La2V2Si3 (C2/m)

This crystal was modelled from La2Cr2C3 (C2/m; itself a constructed crystal) by replacing Cr by V, then replacing C by Si.

Structure relaxed by r2SCAN in the program VASP. Relaxed separately: PBEsol (VASP) and the machine-learned potential PET-OMat-S.

Computing times, on virtual CPUs of a shared Intel Xeon server
Method | k-points | One run
r2SCAN (VASP) | 10×10×6 | 3.9 min on 16 CPUs
PBEsol (VASP) | 10×10×6 | 4.5 min on 8 CPUs
rMS-RPBEl (VASP) | 10×10×6 | 9.5 min on 6 CPUs
PET-OMat-S | n/a | under 1 s on 1 CPU
One run is the wall time to compute the 7-atom cell from scratch, at fixed geometry with those k-points, plus any analysis of its bands, orbitals and charges, which differs between methods.

The cell's proportions changed by 50% as it relaxed. A machine-learned potential finds that this structure, once disturbed, distorts and gains at least 71 meV per atom. The density of states is a broadened average over interpolated bands, and can be 20% or more from the value at the Fermi level itself.

The crystal is monoclinic (C2/m). Its primitive cell in fractional coordinates:
a, b, c = 5.642, 5.642, 7.774 Å; α, β, γ = 112.76°, 112.76°, 45.07°
Si 0 0 0
Si 0.2735 0.2735 0.2484
Si 0.7265 0.7265 0.7516
V 0.1923 0.1923 0.9063
V 0.8077 0.8077 0.0937
La 0.4141 0.4141 0.6921
La 0.5859 0.5859 0.3079

Property | r2SCAN | PBEsol | PET-OMat-S
Formation energy (eV/atom) | −0.343 | −0.305 | −0.298
Volume per atom (Å³) | 22.73 | 21.47 | 22.78
Bulk modulus (GPa) | n/a | n/a | 64
Density of states at E_F (states/eV per atom) | 0.83 | 0.95 | n/a

It has no band gap in r2SCAN, and the states at the Fermi level are mainly V d. r2SCAN in the program GPAW has no result, as it didn't converge within the allowed steps.

At 0 K, PET-OMat-S finds it unstable, with imaginary vibration in a supercell of 56 atoms (down to 45i cm⁻¹).